Relaxed structures: Pnma PtSi(101) on P-62m CaAgAs(10-10)

2 cells of PtSi(101) on 2 of CaAgAs(10-10), with [010] along [1-210]; the film is strained by +4.5% and −0.4% in the plane and −1.2% along its normal. The learned potential PET-MAD placed the film on the substrate, for up to three pairs of terminations. DFT then relaxed up to 6 Å on each side of the interface, with the rest of the substrate held and the rest of the film rigid, and the same atoms of each slab alone.

The interface (24 Ag, 24 As, 24 Ca, 24 Pt and 24 Si atoms), relaxed in r2SCAN+rVV10:
120
Lattice="0 7.1804 0 -8.5283 0 0 0 0 50.4" pbc="T T F"
As -4.264 0.005 7.624
As 0.001 0.005 7.624
Ca -4.265 2.899 7.712
Ca -0.001 2.899 7.712
Ag -6.397 5.588 7.88
Ag -2.132 5.588 7.88
Ag -6.401 0.902 9.173
Ag -2.137 0.902 9.173
As -6.396 3.571 9.625
As -2.132 3.571 9.625
Ca -4.265 5.732 10.225
Ca -0.001 5.732 10.225
Ca -4.265 2.072 11.268
Ca -0.001 2.072 11.268
As -6.397 7.178 11.79
As -2.133 7.178 11.79
Ag -6.396 4.486 12.277
Ag -2.132 4.486 12.277
Ag -6.396 1.798 13.829
Ag -2.132 1.798 13.829
As -4.264 3.59 13.829
As 0 3.59 13.829
Ca -4.264 6.562 13.829
Ca 0 6.562 13.829
Ag -6.396 4.486 15.381
Ag -2.132 4.486 15.381
As -6.396 0 15.902
As -2.132 0 15.902
Ca -4.264 2.104 16.402
Ca 0 2.104 16.402
Ca -4.264 5.695 17.474
Ca 0 5.695 17.474
As -6.396 3.59 17.975
As -2.132 3.59 17.975
Ag -6.396 0.896 18.496
Ag -2.132 0.896 18.496
As -4.264 0 20.047
As 0 0 20.047
Ca -4.264 2.971 20.047
Ca 0 2.971 20.047
Ag -6.396 5.388 20.047
Ag -2.132 5.388 20.047
Ag -6.396 0.896 21.599
Ag -2.132 0.896 21.599
As -6.396 3.59 22.12
As -2.132 3.59 22.12
Ca -4.264 5.695 22.621
Ca 0 5.695 22.621
Ca -4.264 2.104 23.692
Ca 0 2.104 23.692
As -6.396 0 24.193
As -2.132 0 24.193
Ag -6.396 4.486 24.714
Ag -2.132 4.486 24.714
Ag -6.403 1.834 26.247
Ca -4.269 6.57 26.245
Ag -2.13 1.781 26.274
As -4.232 3.581 26.286
As -0.057 3.554 26.291
Ca -0.01 6.561 26.27
Ag -6.455 4.554 27.629
Ag -2.127 4.498 27.788
As -6.422 0.04 28.241
As -2.116 7.109 28.324
Ca -4.183 2.077 28.876
Ca -0.057 2.059 28.989
Ca -4.426 5.699 29.799
Ca -8.431 5.566 30.134
As -6.376 3.606 30.16
Ag -6.275 1.082 30.749
As -2.308 3.556 30.675
Ag -1.981 0.278 30.885
Pt -3.618 1.818 32.377
Si -5.116 3.616 32.387
Pt -3.438 5.35 32.478
Pt -7.547 3.382 32.581
Si -5.113 7.065 32.617
Pt -7.67 6.958 32.653
Si -1.442 3.372 33.098
Si -1.466 6.943 33.267
Si -7.967 1.625 34.022
Si -7.951 5.141 34.023
Si -4.371 1.655 34.639
Si -4.345 5.252 34.705
Pt -1.913 1.593 34.818
Pt -5.998 3.477 34.933
Pt -1.869 5.118 34.86
Pt -6.014 7.051 34.94
Pt -7.935 1.644 36.393
Pt -7.936 5.238 36.4
Pt -3.588 3.394 36.453
Pt -3.576 6.987 36.455
Si -1.109 3.41 36.593
Si -1.12 7.019 36.574
Si -6.104 3.396 37.265
Si -6.104 6.986 37.265
Si -3.99 1.621 38.036
Si -3.99 5.211 38.036
Si -0.403 1.609 38.738
Si -0.403 5.199 38.738
Pt -6.454 1.606 38.854
Pt -2.109 3.406 38.906
Pt -6.454 5.196 38.854
Pt -2.109 6.997 38.906
Pt -4.011 1.609 40.373
Pt -8.178 3.405 40.435
Pt -4.011 5.2 40.373
Pt -8.178 6.995 40.435
Si -5.646 3.404 40.616
Si -5.646 6.994 40.616
Si -2.008 3.403 41.318
Si -2.008 6.993 41.318
Si -8.455 1.607 42.254
Si -8.455 5.197 42.254
Pt -2.378 1.607 42.716
Pt -2.378 5.197 42.716
Si -4.881 1.61 42.822
Pt -6.512 3.404 42.752
Si -4.881 5.2 42.822
Pt -6.512 6.994 42.752

The strained slab of Pnma PtSi(101) alone (24 Pt and 24 Si atoms), relaxed in r2SCAN+rVV10:
48
Lattice="0 7.1804 0 -8.5283 0 0 0 0 24" pbc="T T F"
Si -5.126 3.353 6.841
Si -5.122 6.944 6.843
Pt -3.53 1.554 6.921
Pt -3.531 5.134 6.92
Pt -7.619 3.389 6.998
Pt -7.615 6.98 7.003
Si -1.541 3.405 7.474
Si -1.536 6.996 7.474
Si -8.027 1.598 8.385
Si -8.026 5.183 8.384
Si -4.369 1.594 9.082
Si -4.368 5.182 9.081
Pt -1.876 1.619 9.26
Pt -5.999 3.382 9.313
Pt -1.876 5.212 9.259
Pt -5.995 6.972 9.312
Pt -7.892 1.59 10.78
Pt -7.892 5.179 10.78
Pt -3.565 3.412 10.851
Si -1.085 3.393 10.942
Pt -3.566 7.002 10.853
Si -1.084 6.983 10.943
Si -6.079 3.389 11.633
Si -6.079 6.98 11.633
Si -3.965 1.614 12.404
Si -3.965 5.204 12.404
Si -0.378 1.602 13.106
Si -0.378 5.192 13.106
Pt -6.429 1.599 13.222
Pt -6.429 5.189 13.222
Pt -2.084 3.4 13.274
Pt -2.084 6.99 13.274
Pt -3.986 1.603 14.741
Pt -3.986 5.193 14.741
Pt -8.153 3.398 14.803
Pt -8.153 6.989 14.803
Si -5.621 3.397 14.984
Si -5.621 6.988 14.984
Si -1.983 3.396 15.686
Si -1.983 6.987 15.686
Si -8.43 1.6 16.622
Si -8.43 5.19 16.622
Pt -2.353 1.6 17.084
Pt -6.487 3.397 17.12
Pt -2.353 5.191 17.084
Pt -6.487 6.987 17.12
Si -4.856 1.603 17.19
Si -4.856 5.193 17.19

The interface (24 Ag, 24 As, 24 Ca, 24 Pt and 24 Si atoms), relaxed in r2SCAN+rVV10:
120
Lattice="0 7.1804 0 -8.5283 0 0 0 0 50.4" pbc="T T F"
Ag -6.4 1.228 7.438
Ag -2.136 1.228 7.438
As -6.394 3.754 7.666
As -2.13 3.754 7.666
Ca -8.526 5.638 8.034
Ca -4.262 5.638 8.034
Ca -4.267 2.271 9.264
Ca -0.003 2.271 9.264
As -6.397 7.157 9.709
As -2.133 7.157 9.709
Ag -6.4 4.495 10.261
Ag -2.136 4.495 10.261
Ag -6.395 1.818 11.787
Ag -2.131 1.818 11.787
As -4.265 3.613 11.843
As -0.001 3.613 11.843
Ca -4.265 6.577 11.767
Ca -0.001 6.577 11.767
Ag -6.396 4.486 13.317
Ag -2.132 4.486 13.317
As -6.396 0 13.838
As -2.132 0 13.838
Ca -4.264 2.104 14.339
Ca 0 2.104 14.339
Ca -4.264 5.695 15.41
Ca 0 5.695 15.41
As -6.396 3.59 15.911
As -2.132 3.59 15.911
Ag -6.396 0.896 16.432
Ag -2.132 0.896 16.432
As -4.264 0 17.984
As 0 0 17.984
Ca -4.264 2.971 17.984
Ca 0 2.971 17.984
Ag -6.396 5.388 17.984
Ag -2.132 5.388 17.984
Ag -6.396 0.896 19.535
Ag -2.132 0.896 19.535
As -6.396 3.59 20.057
As -2.132 3.59 20.057
Ca -4.264 5.695 20.557
Ca 0 5.695 20.557
Ca -4.264 2.104 21.629
Ca 0 2.104 21.629
As -6.396 0 22.129
As -2.132 0 22.129
Ag -6.396 4.486 22.65
Ag -2.132 4.486 22.65
Ag -6.396 1.798 24.202
Ag -2.132 1.798 24.202
As -4.264 3.59 24.202
As 0 3.59 24.202
Ca -4.264 6.562 24.202
Ca 0 6.562 24.202
Ag -6.396 4.486 25.754
Ag -2.132 4.486 25.754
As -6.422 0 26.248
As -2.118 7.178 26.267
Ca -4.262 2.049 26.789
Ca -0.026 2.121 26.755
Ca -4.266 5.634 27.75
Ca -0.039 5.747 27.901
As -6.484 3.584 28.332
As -2.148 3.595 28.395
Ag -1.995 0.826 28.94
Ag -6.507 0.877 28.851
As -4.268 0.011 30.068
Ca -4.352 2.885 30.198
Ag -6.391 5.488 30.262
Ca -0.122 3.189 30.45
As -8.435 0.104 30.66
Ag -2.291 5.476 30.808
Pt -4.044 0.112 32.592
Pt -8.08 5.4 32.603
Pt -8.053 1.614 32.739
Si -5.512 5.343 32.725
Si -5.614 1.841 32.836
Pt -3.813 3.594 32.815
Si -2.021 1.77 33.263
Si -1.974 5.244 33.32
Si -8.427 3.543 34.099
Si -8.501 7.057 34.243
Si -4.881 7.111 34.828
Si -4.844 3.536 34.943
Pt -2.372 7.078 34.957
Pt -6.554 1.751 35.113
Pt -2.288 3.507 35.127
Pt -6.577 5.306 35.068
Pt -4.079 1.724 36.616
Pt -8.4 3.541 36.568
Pt -4.096 5.326 36.618
Pt -8.424 7.114 36.593
Si -1.595 1.726 36.756
Si -1.606 5.326 36.767
Si -6.594 1.718 37.436
Si -6.594 5.308 37.436
Si -4.479 3.532 38.206
Si -4.479 7.122 38.206
Si -0.893 3.52 38.909
Si -0.893 7.111 38.909
Pt -6.944 3.518 39.024
Pt -6.944 7.108 39.024
Pt -2.598 1.728 39.076
Pt -2.598 5.318 39.076
Pt -4.501 3.521 40.543
Pt -4.501 7.111 40.543
Pt -0.139 1.727 40.605
Pt -0.139 5.317 40.605
Si -6.135 1.726 40.787
Si -6.135 5.316 40.787
Si -2.498 1.725 41.489
Si -2.498 5.315 41.489
Si -0.416 3.519 42.424
Si -0.416 7.109 42.424
Pt -7.002 1.726 42.922
Pt -2.868 3.519 42.886
Pt -7.002 5.316 42.922
Pt -2.868 7.109 42.886
Si -5.371 3.521 42.992
Si -5.371 7.111 42.992

The interface (24 Ag, 24 As, 24 Ca, 24 Pt and 24 Si atoms), relaxed in r2SCAN+rVV10:
120
Lattice="0 7.1804 0 -8.5283 0 0 0 0 50.4" pbc="T T F"
Ca -4.266 1.94 7.346
Ca -0.002 1.94 7.346
As -6.398 0.12 7.735
As -2.134 0.12 7.735
Ag -6.4 4.766 8.475
Ag -2.136 4.766 8.475
Ag -6.397 1.835 9.842
Ag -2.133 1.835 9.842
As -4.266 3.612 9.764
As -0.002 3.612 9.764
Ca -4.266 6.623 9.769
Ca -0.002 6.623 9.769
Ag -6.396 4.492 11.384
Ag -2.132 4.492 11.384
As -6.398 0.01 11.905
As -2.133 0.01 11.905
Ca -4.264 2.104 12.372
Ca 0 2.104 12.372
Ca -4.264 5.695 13.444
Ca 0 5.695 13.444
As -6.396 3.59 13.945
As -2.132 3.59 13.945
Ag -6.396 0.896 14.466
Ag -2.132 0.896 14.466
As -4.264 0 16.017
As 0 0 16.017
Ca -4.264 2.971 16.017
Ca 0 2.971 16.017
Ag -6.396 5.388 16.017
Ag -2.132 5.388 16.017
Ag -6.396 0.896 17.569
Ag -2.132 0.896 17.569
As -6.396 3.59 18.09
As -2.132 3.59 18.09
Ca -4.264 5.695 18.591
Ca 0 5.695 18.591
Ca -4.264 2.104 19.662
Ca 0 2.104 19.662
As -6.396 0 20.163
As -2.132 0 20.163
Ag -6.396 4.486 20.684
Ag -2.132 4.486 20.684
Ag -6.396 1.798 22.236
Ag -2.132 1.798 22.236
As -4.264 3.59 22.236
As 0 3.59 22.236
Ca -4.264 6.562 22.236
Ca 0 6.562 22.236
Ag -6.396 4.486 23.788
Ag -2.132 4.486 23.788
As -6.396 0 24.309
As -2.132 0 24.309
Ca -4.264 2.104 24.809
Ca 0 2.104 24.809
Ca -4.258 5.694 25.875
Ca -0.004 5.684 25.87
As -6.387 3.587 26.403
As -2.133 3.577 26.395
Ag -6.37 0.918 26.847
Ag -2.136 0.905 26.919
Ag -6.378 5.486 28.323
Ag -2.175 5.481 28.305
As -8.437 0.068 28.369
As -4.322 0.038 28.46
Ca -8.441 2.944 28.517
Ca -4.341 2.947 28.536
Ag -2.146 0.958 30.018
As -2.131 3.569 30.267
Ag -6.338 0.675 30.359
As -6.378 3.889 30.69
Ca -0.27 5.719 30.731
Ca -3.941 5.702 30.99
Pt -6.509 5.822 32.688
Pt -2.012 0.328 32.767
Si -8.102 0.471 32.825
Pt -6.338 2.159 32.752
Pt -1.941 3.878 32.779
Si -8.011 3.884 32.857
Si -4.464 0.382 33.331
Si -4.404 3.816 33.445
Si -2.356 5.721 34.196
Si -2.374 2.096 34.264
Si -7.336 2.126 34.949
Si -7.338 5.767 34.921
Pt -4.835 5.69 35.039
Pt -4.848 2.084 35.149
Pt -0.509 0.373 35.191
Pt -0.491 3.948 35.177
Pt -2.395 5.729 36.61
Pt -6.567 0.318 36.697
Pt -2.384 2.149 36.654
Pt -6.568 3.918 36.689
Si -4.089 0.32 36.818
Si -4.095 3.935 36.81
Si -0.553 0.316 37.508
Si -0.553 3.906 37.508
Si -6.967 2.13 38.279
Si -6.967 5.721 38.279
Si -3.38 2.119 38.981
Si -3.38 5.709 38.981
Pt -5.086 0.326 39.149
Pt -0.903 2.116 39.097
Pt -5.086 3.916 39.149
Pt -0.903 5.706 39.097
Pt -6.989 2.119 40.616
Pt -6.989 5.709 40.616
Pt -2.627 0.325 40.678
Pt -2.627 3.915 40.678
Si -0.095 0.324 40.859
Si -0.095 3.914 40.859
Si -4.986 0.323 41.561
Si -4.986 3.913 41.561
Si -2.904 2.117 42.497
Si -2.904 5.707 42.497
Pt -0.961 0.324 42.995
Pt -5.356 2.117 42.959
Pt -0.961 3.914 42.995
Pt -5.356 5.707 42.959
Si -7.859 2.119 43.065
Si -7.859 5.71 43.065
